Relaxed crystal structures

HfSn3O8 (P2), relaxed in r2SCAN:
{"group": "P2", "cell": {"a": 4.799, "b": 5.73, "c": 5.227, "beta": 89.24}, "sites": [["Sn", "1a", 0, 0, 0], ["Sn", "1b", 0, 0.6631, 0.5], ["Sn", "1c", 0.5, 0.5025, 0], ["Hf", "1d", 0.5, 0.1555, 0.5], ["O", "2e", 0.234, 0.729, 0.8253], ["O", "2e", 0.2218, 0.9415, 0.3274], ["O", "2e", 0.273, 0.4417, 0.3301], ["O", "2e", 0.2714, 0.2278, 0.8305]]}
